Relaxed surfaces of SeFRb2Cs (Pna21)

Miller indices refer to the conventional cell with roughly a = 7.8 Å, b = 7.9 Å, c = 10.8 Å. A slab's termination, or an adsorbate's site, needn't be the most stable one. Unless it was free, the lattice is the bulk crystal's, which may come from another functional.

A (100) slab (8 Cs, 8 F, 16 Rb and 8 Se atoms), relaxed in r2SCAN:
40
Lattice="7.79 0 0 0 10.9188 0 0 0 31.7438" pbc="T T F"
Cs 6.513 0.094 8.415
Rb 6.563 5.369 8.724
F 3.957 0.052 9.811
F 4.145 5.391 9.911
Rb 3.459 2.731 10.216
Rb 4.008 8.188 10.158
Se 7.455 8.213 10.245
Se 7.681 2.721 10.386
Rb 1.676 10.667 11.58
Cs 1.711 5.695 11.683
Cs 5.552 0.217 12.226
Rb 5.508 5.259 12.325
Se 3.782 8.215 13.678
Rb 0.339 2.73 13.877
Rb 7.331 8.195 13.936
F 0.138 10.905 13.854
F 7.656 5.45 13.955
Se 3.797 2.782 14.074
Rb 2.218 10.617 15.537
Cs 2.169 5.763 15.654
Cs 6.064 0.304 16.09
Rb 6.113 5.157 16.207
Se 7.692 8.242 17.67
Rb 3.436 2.736 17.808
F 3.761 10.91 17.789
F 4.033 5.446 17.89
Rb 4.234 8.19 17.867
Se 7.677 2.756 18.066
Rb 1.613 10.719 19.419
Cs 1.657 5.676 19.518
Cs 5.606 0.236 20.061
Rb 5.571 5.208 20.164
Se 3.786 8.181 21.358
Se 3.56 2.754 21.499
Rb 7.354 8.191 21.528
Rb 0.113 2.728 21.586
F 0.251 10.851 21.833
F 0.062 5.512 21.933
Rb 2.668 10.828 23.02
Cs 2.618 5.554 23.329

A (010) slab (8 Cs, 8 F, 16 Rb and 8 Se atoms), relaxed in r2SCAN:
40
Lattice="7.9681 0 0 0 10.9188 0 0 0 31.3155" pbc="T T F"
Cs 5.411 5.459 8.282
Rb 5.339 0 8.535
F 7.754 10.913 9.706
F 7.862 5.459 9.825
Rb 0.031 8.172 10.146
Rb 7.917 2.743 10.201
Se 4.367 2.758 10.181
Se 4.367 8.156 10.194
Cs 2.291 0.008 11.341
Rb 2.355 5.458 11.332
Rb 6.314 5.507 12.126
Cs 6.28 10.858 12.241
F 3.994 5.455 13.563
Rb 3.982 2.732 13.713
Se 0.106 2.764 13.703
Se 0.227 8.144 13.669
Rb 3.876 8.177 13.774
F 3.878 0 13.858
Rb 1.534 0.03 15.245
Cs 1.815 5.414 15.433
Cs 5.799 5.414 15.882
Rb 5.518 0.03 16.07
F 7.862 0 17.457
Rb 7.86 8.177 17.541
Rb 7.966 2.732 17.602
Se 4.09 2.764 17.612
Se 4.211 8.144 17.646
F 0.01 5.455 17.753
Cs 2.296 10.858 19.074
Rb 2.33 5.507 19.189
Cs 6.275 0.008 19.974
Rb 6.339 5.458 19.984
Rb 3.933 2.743 21.114
Se 0.383 2.758 21.134
Se 0.383 8.156 21.121
Rb 4.015 8.172 21.169
F 3.878 5.459 21.49
F 3.77 10.913 21.609
Rb 1.355 0 22.78
Cs 1.427 5.459 23.034

A (112) slab (12 Cs, 12 F, 24 Rb and 12 Se atoms), relaxed in r2SCAN with the first 20 atoms held:
60
Lattice="11.1434 0 0 0.252 15.5991 0 0 0 27.6712" pbc="T T F"
Cs 7.928 7.943 12.149
Rb 3.307 11.336 12.089
Cs 8.661 0.1 12.192
Rb 3.002 3.411 12.212
Rb 11.112 5.74 13.191
Se 0.141 1.999 13.659
Se 5.75 1.972 13.686
F 2.673 5.731 13.728
F 2.72 13.475 13.783
Cs 5.614 14.039 13.818
F 8.424 5.6 13.856
Rb 11.175 12.807 13.908
F 8.47 13.345 13.911
Se 5.305 9.373 14.077
Se 10.839 9.4 14.05
Cs 5.529 5.625 14.421
Rb 8.745 3.399 15.485
Rb 2.443 7.897 15.46
Rb 7.844 11.17 15.513
Rb 2.39 15.571 15.582
Cs 3.003 4.514 8.359
Cs 2.687 12.346 8.388
Rb 8.494 6.916 8.496
Rb 8.427 14.504 8.637
Rb 5.605 9.584 9.566
F 8.139 1.416 9.721
F 8.298 9.412 9.722
Cs 11.011 2.189 9.848
F 2.795 1.986 9.908
Se 0.12 5.764 9.876
F 2.943 9.872 9.875
Se 5.667 5.94 10.011
Se 5.565 13.356 10.134
Rb 5.433 1.303 10.174
Cs 11.197 9.526 10.273
Se 11.108 13.346 10.287
Rb 7.927 3.924 11.594
Rb 3.058 7.447 11.561
Rb 8.286 11.713 11.58
Rb 2.471 15.247 11.606
Rb 8.654 7.392 16.032
Cs 2.424 3.849 16.07
Rb 8.614 15.21 16.12
Cs 3.118 11.621 16.166
Rb 5.448 1.792 17.324
Se 5.781 13.671 17.434
Se 11.3 13.562 17.588
Se 10.921 5.521 17.691
Rb 5.566 8.961 17.708
F 2.689 1.349 17.833
F 8.206 1.999 17.75
Se 5.342 5.542 17.848
Cs 11.095 9.742 17.753
F 8.196 9.864 17.84
F 2.806 9.102 17.894
Cs 11.009 1.737 18.312
Rb 8.373 12.352 18.997
Rb 8.1 4.418 19.138
Rb 3.075 14.573 19.096
Rb 2.536 6.696 19.181

A (111) slab (12 Cs, 12 F, 24 Rb and 12 Se atoms), relaxed in r2SCAN with the first 26 atoms held:
60
Lattice="11.1434 0 0 -5.4457 12.2576 0 0 0 31.3865" pbc="T T F"
Cs 5.362 1.617 12.795
Rb -2.399 6.847 12.799
F 2.468 1.07 12.941
F 8.218 0.987 13.104
Cs 2.23 7.563 13.152
Rb 10.923 0.477 13.273
Rb 2.138 3.63 13.98
Se -0.393 9.532 14.525
Se 5.142 9.549 14.491
Rb 8.448 3.287 14.653
Rb 5.414 5.806 14.84
Rb 2.147 11.693 15.314
F 8.119 5.969 15.353
F 2.726 5.885 15.516
Cs 2.964 0.141 15.687
Cs -0.168 6.088 16.043
Rb -3.254 8.572 16.305
Se 0.052 2.391 16.508
Se 5.587 2.408 16.475
Rb 3.055 8.229 16.978
Rb 3.047 4.316 17.76
Cs 5.362 11.343 17.757
F 2.468 10.797 17.903
Cs 7.676 5.032 18.114
F -2.925 10.713 18.066
Rb -0.22 10.203 18.235
Cs -3.01 10.563 8.116
Rb 8.364 5.819 9.454
Rb 3.047 5.74 9.833
Se -0.366 11.968 9.802
Se 5.625 11.944 9.954
Rb 0.021 8.613 10.191
Rb 2.309 1.905 10.333
F -2.692 8.332 10.265
Cs 8.613 2.206 10.401
F 2.689 8.295 10.443
Cs 5.546 8.598 11.031
Rb 2.596 10.979 11.235
Se 0.065 4.96 11.275
Se 5.887 4.966 11.526
Rb -2.611 10.744 12.08
Rb 7.709 1.088 18.886
Se -0.534 7.003 19.545
Se 5.188 6.97 19.632
Rb 2.548 0.754 19.87
Rb -0.29 3.211 19.914
F 2.403 3.504 20.29
Rb -3.42 9.413 20.405
Cs 2.69 9.715 20.566
F 8.102 3.328 20.752
Cs 5.151 3.328 20.909
Se 5.305 12.014 21.239
Se 0.05 12.081 21.232
Rb 2.26 6.087 21.296
Rb 8.111 5.994 21.613
Rb 8.22 1.237 22.618
F -3.247 8.262 22.889
F 2.534 8.179 22.977
Rb 5.242 8.919 23.022
Cs -0.369 9.046 22.982
